Relaxed surfaces of SiTi11O24 (C2)

Miller indices refer to the conventional cell with roughly a = 11.9 Å, b = 9.5 Å, c = 7.5 Å, beta = 108.4°. A slab's termination, or an adsorbate's site, needn't be the most stable one. Unless it was free, the lattice is the bulk crystal's, which may come from another functional.

A (11-2) slab with NH3 added as an adsorbate (H3NO72Si3Ti33), relaxed in r2SCAN+U with the first 36 atoms held:
112
Lattice="7.6161 0 0 1.4421 15.1647 0 0 0 24.126" pbc="T T F"
O 7.768 5.42 6.148
O 2.909 7.932 6.146
O 2.106 0.384 6.163
O 5.717 10.513 6.171
O 8.497 13.132 6.16
O 5.075 2.778 6.25
O 4.922 5.707 6.723
O 7.699 8.29 6.727
O 2.883 10.835 6.744
O 2.105 3.21 6.763
O 5.642 13.414 6.784
O 6.861 0.829 6.943
Ti 3.949 4.013 6.886
Ti 6.662 6.625 6.922
Ti 1.834 9.167 6.929
Ti 1.052 1.604 6.971
Ti 4.619 11.697 6.96
Ti 7.361 14.274 6.975
O 8.144 10.615 7.547
O 4.611 0.643 7.639
O 7.285 3.044 7.643
Ti 0.885 4.549 7.629
O 2.601 5.485 7.597
Ti 3.67 7.048 7.608
O 5.349 8.046 7.557
Ti 6.5 9.594 7.643
Ti 1.651 12.197 7.61
O 3.306 13.148 7.589
Ti 4.435 14.76 7.63
Si 5.773 2.039 7.722
O 4.629 3.324 8.446
O 1.717 0.948 8.498
O 7.285 6 8.479
O 2.4 8.476 8.475
O 5.222 10.963 8.499
O 7.959 13.535 8.491
O 6.038 1.755 9.48
O 1.152 4.381 9.64
O 3.874 6.869 9.611
O 1.859 11.912 9.588
O 4.626 14.429 9.592
O 6.756 9.304 9.652
Ti 2.009 0.621 10.438
Ti 4.792 3.146 10.415
Ti 7.581 5.669 10.446
Ti 2.675 8.167 10.445
Ti 5.511 10.65 10.424
Ti 8.268 13.233 10.437
O 3.168 2.153 10.527
O 5.93 4.751 10.525
O 0.92 7.352 10.54
O 3.787 9.699 10.543
O 6.616 12.208 10.518
O 1.804 14.772 10.477
O 3.559 4.51 11.038
O 7.002 14.596 11.027
Ti 6.711 0.994 11.082
O 0.766 1.997 11.056
Ti 4.69 6.166 11.142
O 6.281 7.189 11.098
Si 7.414 8.596 11.137
O 1.319 9.576 11.08
Ti 2.502 11.082 11.119
O 4.234 12.04 11.065
Ti 5.327 13.603 11.097
Ti 1.893 3.571 11.204
O 5.564 2.301 11.934
O 6.343 9.78 11.927
O 0.703 4.895 12.012
O 3.404 7.364 12
O 1.378 12.429 11.985
O 4.159 14.935 11.973
O 7.774 8.221 12.906
O 7.044 0.59 12.998
O 2.203 3.223 13.133
O 4.937 5.714 13.074
O 2.875 10.805 13.077
O 5.628 13.304 13.063
Ti 6.49 9.624 13.95
Ti 4.41 14.708 13.947
O 4.094 1.038 14.024
Ti 5.85 1.948 13.992
O 6.928 3.533 14.038
Ti 0.975 4.514 14.043
Ti 3.743 7.07 14.049
O 4.85 8.653 14.021
Ti 1.635 12.145 14.004
O 2.629 13.834 14.024
O 2.096 6.09 14.081
O 7.615 11.229 14.071
Ti 0.759 7.537 14.442
Si 1.494 15.09 14.383
O 1.605 0.842 14.639
Ti 5.6 4.989 14.564
Ti 3.523 10.105 14.581
Ti 6.304 12.688 14.581
Ti 2.814 2.459 14.734
O 7.323 5.905 14.741
O 8.041 13.642 14.68
O 4.592 3.334 14.819
O 2.485 8.448 14.768
O 5.269 10.988 14.756
O 6.708 0.982 15.301
O 7.31 8.733 15.32
O 2.466 11.321 15.438
O 5.18 13.842 15.432
O 1.715 3.688 15.512
O 4.549 6.194 15.455
H 3.679 0.688 16.706
N 3.294 1.628 16.782
H 2.445 1.573 17.333
H 3.963 2.202 17.282

A (11-2) slab with NH3 added as an adsorbate (H3NO72Si3Ti33), relaxed in r2SCAN+U with the first 36 atoms held:
112
Lattice="7.6161 0 0 1.4421 15.1647 0 0 0 24.126" pbc="T T F"
O 7.768 5.42 6.148
O 2.909 7.932 6.146
O 2.106 0.384 6.163
O 5.717 10.513 6.171
O 8.497 13.132 6.16
O 5.075 2.778 6.25
O 4.922 5.707 6.723
O 7.699 8.29 6.727
O 2.883 10.835 6.744
O 2.105 3.21 6.763
O 5.642 13.414 6.784
O 6.861 0.829 6.943
Ti 3.949 4.013 6.886
Ti 6.662 6.625 6.922
Ti 1.834 9.167 6.929
Ti 1.052 1.604 6.971
Ti 4.619 11.697 6.96
Ti 7.361 14.274 6.975
O 8.144 10.615 7.547
O 4.611 0.643 7.639
O 7.285 3.044 7.643
Ti 0.885 4.549 7.629
O 2.601 5.485 7.597
Ti 3.67 7.048 7.608
O 5.349 8.046 7.557
Ti 6.5 9.594 7.643
Ti 1.651 12.197 7.61
O 3.306 13.148 7.589
Ti 4.435 14.76 7.63
Si 5.773 2.039 7.722
O 4.629 3.324 8.446
O 1.717 0.948 8.498
O 7.285 6 8.479
O 2.4 8.476 8.475
O 5.222 10.963 8.499
O 7.959 13.535 8.491
O 6.051 1.742 9.46
O 1.142 4.351 9.635
O 3.886 6.865 9.641
O 6.744 9.299 9.633
O 1.853 11.922 9.581
O 4.619 14.442 9.616
Ti 4.746 3.206 10.378
Ti 2.695 8.123 10.44
Ti 5.497 10.644 10.419
Ti 8.252 13.205 10.438
Ti 2.049 0.645 10.475
O 3.179 2.156 10.544
O 5.924 4.751 10.546
Ti 7.589 5.676 10.453
O 0.92 7.366 10.503
O 6.614 12.21 10.525
O 1.802 14.778 10.468
O 3.793 9.678 10.554
Ti 6.737 0.952 10.986
O 3.548 4.515 11.043
O 1.308 9.601 11.017
O 4.224 12.037 11.029
O 6.999 14.592 11.035
O 0.766 1.993 11.124
O 6.287 7.196 11.125
Si 7.421 8.609 11.104
Ti 2.497 11.054 11.094
Ti 5.306 13.598 11.128
Ti 4.715 6.162 11.247
Ti 1.834 3.629 11.261
O 5.581 2.323 11.902
O 6.329 9.777 11.905
O 0.757 4.968 11.973
O 3.36 7.326 12.041
O 1.394 12.43 11.989
O 4.169 14.965 12.022
O 7.842 8.297 12.841
O 6.999 0.515 13.028
O 4.936 5.68 13.143
O 2.861 10.756 13.053
O 5.569 13.214 13.052
O 2.242 3.303 13.216
Ti 5.946 2.066 13.71
O 7.193 3.368 13.87
Ti 6.527 9.527 13.917
O 4.36 0.964 14.027
O 4.886 8.577 13.99
Ti 1.635 12.036 13.985
Ti 3.825 6.962 14.071
O 7.629 11.136 14.059
O 2.587 13.866 14.108
Ti 4.478 14.78 14.055
O 2.174 6.016 14.305
Ti 0.845 7.519 14.335
Si 8.865 14.787 14.315
O 7.346 6.004 14.384
Ti 1.015 4.463 14.486
Ti 3.533 10.015 14.547
Ti 3.047 2.497 14.61
Ti 6.182 12.546 14.558
O 7.902 13.507 14.634
O 2.543 8.416 14.747
O 2.029 0.951 14.839
O 4.839 3.293 14.771
Ti 5.757 5.001 14.806
O 5.271 10.873 14.767
O 7.367 8.631 15.272
O 2.484 11.258 15.407
O 5.17 13.746 15.446
O 7.102 0.77 15.479
O 4.672 6.199 15.553
H 0.321 1.214 15.71
O 2.105 3.579 15.707
N 7.209 4.434 16.196
H 7.182 3.544 16.684
H 7.48 5.136 16.877

A (11-2) slab with NH3 added as an adsorbate (H3NO72Si3Ti33), relaxed in r2SCAN+U with the first 36 atoms held:
112
Lattice="7.6161 0 0 1.4421 15.1647 0 0 0 24.126" pbc="T T F"
O 1.606 3.795 6.146
O 5.064 13.921 6.149
O 4.422 6.334 6.153
O 2.34 11.429 6.155
O 6.61 1.106 6.279
O 7.192 8.857 6.28
O 4.476 3.422 6.725
O 7.224 6.001 6.833
O 2.394 8.547 6.805
O 5.188 11.075 6.785
O 1.536 0.954 6.887
Ti 2.679 2.591 6.939
Ti 5.467 5.089 6.95
Ti 3.432 10.219 6.936
Ti 6.218 12.786 6.929
O 7.958 13.738 6.866
Si 7.59 0.028 7.133
Ti 8.28 7.646 7.096
O 3.996 1.138 7.537
O 2.541 13.947 7.534
Ti 5.744 2.056 7.598
O 6.807 3.648 7.575
Ti 0.828 4.654 7.629
O 1.981 6.206 7.563
Ti 3.631 7.195 7.616
O 4.745 8.766 7.61
O 7.517 11.336 7.565
Ti 1.528 12.262 7.633
Ti 4.322 14.807 7.643
Ti 6.385 9.733 7.681
O 7 0.666 8.543
O 2.131 3.299 8.485
O 4.843 5.765 8.486
O 2.828 10.906 8.474
O 5.558 13.388 8.475
O 7.697 8.297 8.656
O 5.49 2.347 9.623
O 0.64 4.953 9.606
O 3.344 7.427 9.607
O 1.325 12.515 9.627
O 4.093 15.003 9.601
O 6.289 9.841 9.677
Ti 4.622 6.214 10.447
Ti 6.663 1.029 10.456
O 0.702 2.059 10.529
Ti 1.83 3.629 10.45
O 6.228 7.244 10.489
Si 7.364 8.658 10.452
O 1.262 9.641 10.5
Ti 2.435 11.163 10.452
O 4.177 12.108 10.507
Ti 5.279 13.66 10.457
O 3.492 4.58 10.559
O 6.944 14.662 10.56
O 3.108 2.216 11.045
O 5.874 4.806 11.037
O 3.73 9.764 11.02
Ti 1.955 0.665 11.117
Ti 4.749 3.194 11.12
Ti 7.513 5.744 11.138
O 0.866 7.418 11.053
Ti 2.628 8.238 11.143
Ti 5.448 10.705 11.137
O 6.556 12.277 11.066
O 1.739 14.838 11.115
Ti 8.206 13.285 11.216
O 6.69 9.371 11.95
O 1.089 4.456 11.981
O 3.819 6.94 11.995
O 1.795 11.966 12.02
O 4.551 14.485 11.986
O 5.97 1.852 12.081
O 1.674 1.049 13.04
O 5.128 11.023 13.036
O 4.555 3.419 13.079
O 7.19 6.062 13.093
O 2.351 8.572 13.098
O 7.889 13.611 13.131
Si 5.683 2.144 13.85
O 4.515 0.744 13.929
O 7.192 3.167 13.962
Ti 0.777 4.674 14.031
O 2.499 5.601 14.026
Ti 6.388 9.722 13.993
O 3.175 13.271 14.034
Ti 4.343 14.874 13.977
Ti 3.557 7.174 14.056
O 5.236 8.156 14.085
O 8.024 10.731 14.089
Ti 1.509 12.347 14.061
Ti 0.968 1.717 14.529
Ti 4.486 11.796 14.534
O 6.791 0.94 14.576
Ti 3.861 4.118 14.61
Ti 6.555 6.739 14.612
Ti 1.729 9.287 14.604
O 5.528 13.491 14.738
Ti 7.233 14.408 14.705
O 2.025 3.314 14.797
O 4.829 5.794 14.845
O 7.605 8.386 14.822
O 2.78 10.931 14.824
O 4.965 2.858 15.318
O 2.018 0.522 15.42
O 5.584 10.649 15.408
O 7.654 5.551 15.466
O 2.773 8.056 15.469
O 8.386 13.24 15.503
H 5.021 1.125 16.529
N 5.166 0.126 16.693
H 5.737 14.906 17.041
H 5.874 0.013 17.411

A (11-2) slab with NH3 added as an adsorbate (H3NO72Si3Ti33), relaxed in r2SCAN+U with the first 36 atoms held:
112
Lattice="7.6161 0 0 1.4421 15.1647 0 0 0 24.126" pbc="T T F"
O 1.606 3.795 6.146
O 5.064 13.921 6.149
O 4.422 6.334 6.153
O 2.34 11.429 6.155
O 6.61 1.106 6.279
O 7.192 8.857 6.28
O 4.476 3.422 6.725
O 7.224 6.001 6.833
O 2.394 8.547 6.805
O 5.188 11.075 6.785
O 1.536 0.954 6.887
Ti 2.679 2.591 6.939
Ti 5.467 5.089 6.95
Ti 3.432 10.219 6.936
Ti 6.218 12.786 6.929
O 7.958 13.738 6.866
Si 7.59 0.028 7.133
Ti 8.28 7.646 7.096
O 3.996 1.138 7.537
O 2.541 13.947 7.534
Ti 5.744 2.056 7.598
O 6.807 3.648 7.575
Ti 0.828 4.654 7.629
O 1.981 6.206 7.563
Ti 3.631 7.195 7.616
O 4.745 8.766 7.61
O 7.517 11.336 7.565
Ti 1.528 12.262 7.633
Ti 4.322 14.807 7.643
Ti 6.385 9.733 7.681
O 7 0.666 8.543
O 2.131 3.299 8.485
O 4.843 5.765 8.486
O 2.828 10.906 8.474
O 5.558 13.388 8.475
O 7.697 8.297 8.656
O 5.484 2.354 9.648
O 0.637 4.952 9.603
O 3.344 7.427 9.605
O 1.336 12.511 9.606
O 4.094 15.004 9.605
O 6.288 9.839 9.677
Ti 1.83 3.623 10.448
Ti 4.624 6.203 10.443
Si 7.365 8.658 10.45
Ti 6.644 1.063 10.461
O 0.696 2.063 10.538
O 6.228 7.243 10.487
O 1.266 9.643 10.497
Ti 2.457 11.149 10.458
O 4.181 12.11 10.512
Ti 5.277 13.675 10.463
O 6.945 14.662 10.543
O 3.487 4.582 10.578
O 0.868 7.42 11.05
O 3.735 9.767 11.027
O 6.564 12.276 11.042
Ti 1.948 0.657 11.127
O 3.095 2.216 11.062
O 5.869 4.808 11.052
Ti 7.508 5.745 11.13
Ti 2.628 8.235 11.138
Ti 5.463 10.719 11.137
Ti 8.221 13.293 11.138
O 1.742 14.834 11.096
Ti 4.731 3.197 11.194
O 6.699 9.378 11.948
O 1.08 4.455 11.978
O 3.825 6.947 11.991
O 1.797 11.98 12.008
O 4.563 14.495 11.996
O 5.962 1.823 12.104
O 5.153 11.051 13.042
O 1.632 1.017 13.051
O 4.546 3.395 13.125
O 7.203 6.074 13.081
O 2.358 8.578 13.095
O 7.876 13.607 13.069
Si 5.64 2.173 13.884
O 4.485 0.75 13.975
O 7.174 3.169 13.964
Ti 0.784 4.661 14
O 2.508 5.603 14.015
Ti 3.576 7.163 14.03
Ti 6.397 9.725 13.987
Ti 1.531 12.328 14.048
O 3.186 13.268 14.035
Ti 4.309 14.892 14.022
O 5.255 8.174 14.07
O 8.044 10.733 14.083
Ti 0.919 1.716 14.528
Ti 4.514 11.811 14.549
Ti 7.24 14.392 14.539
O 6.741 0.942 14.617
Ti 6.579 6.749 14.599
Ti 1.748 9.281 14.607
O 1.985 3.299 14.766
Ti 3.836 4.146 14.762
O 4.859 5.83 14.827
O 7.621 8.397 14.828
O 2.792 10.939 14.825
O 5.536 13.514 14.776
O 1.969 0.531 15.433
O 4.976 2.883 15.354
O 5.598 10.649 15.412
O 8.363 13.277 15.441
O 7.686 5.564 15.46
O 2.786 8.038 15.465
H 2.426 5.285 16.839
N 3.233 4.666 16.851
H 2.976 3.826 17.357
H 3.981 5.128 17.354

A (11-2) slab with NH3 added as an adsorbate (H3NO72Si3Ti33), relaxed in r2SCAN+U with the first 36 atoms held:
112
Lattice="7.6161 0 0 1.4421 15.1647 0 0 0 24.126" pbc="T T F"
O 1.606 3.795 6.146
O 5.064 13.921 6.149
O 4.422 6.334 6.153
O 2.34 11.429 6.155
O 6.61 1.106 6.279
O 7.192 8.857 6.28
O 4.476 3.422 6.725
O 7.224 6.001 6.833
O 2.394 8.547 6.805
O 5.188 11.075 6.785
O 1.536 0.954 6.887
Ti 2.679 2.591 6.939
Ti 5.467 5.089 6.95
Ti 3.432 10.219 6.936
Ti 6.218 12.786 6.929
O 7.958 13.738 6.866
Si 7.59 0.028 7.133
Ti 8.28 7.646 7.096
O 3.996 1.138 7.537
O 2.541 13.947 7.534
Ti 5.744 2.056 7.598
O 6.807 3.648 7.575
Ti 0.828 4.654 7.629
O 1.981 6.206 7.563
Ti 3.631 7.195 7.616
O 4.745 8.766 7.61
O 7.517 11.336 7.565
Ti 1.528 12.262 7.633
Ti 4.322 14.807 7.643
Ti 6.385 9.733 7.681
O 7 0.666 8.543
O 2.131 3.299 8.485
O 4.843 5.765 8.486
O 2.828 10.906 8.474
O 5.558 13.388 8.475
O 7.697 8.297 8.656
O 5.487 2.348 9.623
O 0.635 4.949 9.602
O 3.346 7.428 9.607
O 1.34 12.514 9.606
O 4.085 15.011 9.625
O 6.288 9.837 9.677
Ti 1.828 3.618 10.445
Ti 4.623 6.209 10.446
Ti 6.669 1.035 10.457
O 6.23 7.243 10.489
Si 7.365 8.659 10.451
O 1.267 9.642 10.498
Ti 2.459 11.148 10.459
O 4.177 12.114 10.515
Ti 5.257 13.69 10.457
O 6.944 14.659 10.539
O 0.695 2.064 10.555
O 3.493 4.575 10.551
O 5.874 4.805 11.04
O 0.868 7.42 11.05
O 3.735 9.767 11.029
O 6.563 12.272 11.028
O 3.098 2.217 11.069
Ti 4.743 3.19 11.118
Ti 7.511 5.747 11.129
Ti 2.629 8.234 11.143
Ti 5.464 10.721 11.137
Ti 8.205 13.276 11.136
O 1.735 14.838 11.119
Ti 1.948 0.664 11.205
O 6.697 9.376 11.95
O 1.1 4.471 11.973
O 3.822 6.939 11.993
O 1.795 11.974 12.008
O 4.567 14.491 12.009
O 5.945 1.829 12.08
O 5.155 11.05 13.041
O 1.643 1.027 13.121
O 4.558 3.419 13.074
O 7.2 6.066 13.085
O 2.356 8.574 13.099
O 7.856 13.579 13.06
Si 5.681 2.144 13.846
O 7.202 3.153 13.922
O 4.491 0.76 13.968
Ti 0.79 4.652 13.99
O 2.506 5.614 14.024
Ti 6.392 9.717 13.992
Ti 1.533 12.33 14.048
O 3.18 13.275 14.036
Ti 4.291 14.914 14.03
Ti 3.568 7.177 14.055
O 5.254 8.154 14.077
O 8.033 10.729 14.094
Ti 4.515 11.816 14.545
Ti 7.227 14.381 14.521
O 6.753 0.916 14.566
Ti 3.873 4.128 14.6
Ti 6.576 6.73 14.611
Ti 1.738 9.287 14.607
Ti 0.924 1.74 14.712
O 2.052 3.323 14.769
O 4.84 5.804 14.845
O 7.618 8.38 14.826
O 2.787 10.945 14.815
O 5.534 13.51 14.776
O 5.015 2.905 15.315
O 5.586 10.64 15.409
O 8.364 13.289 15.436
O 2.007 0.501 15.496
O 7.655 5.51 15.454
O 2.791 8.066 15.472
H 6.719 2.644 16.529
N 7.708 2.445 16.694
H 0.521 3.301 17.03
H 7.781 1.744 17.421
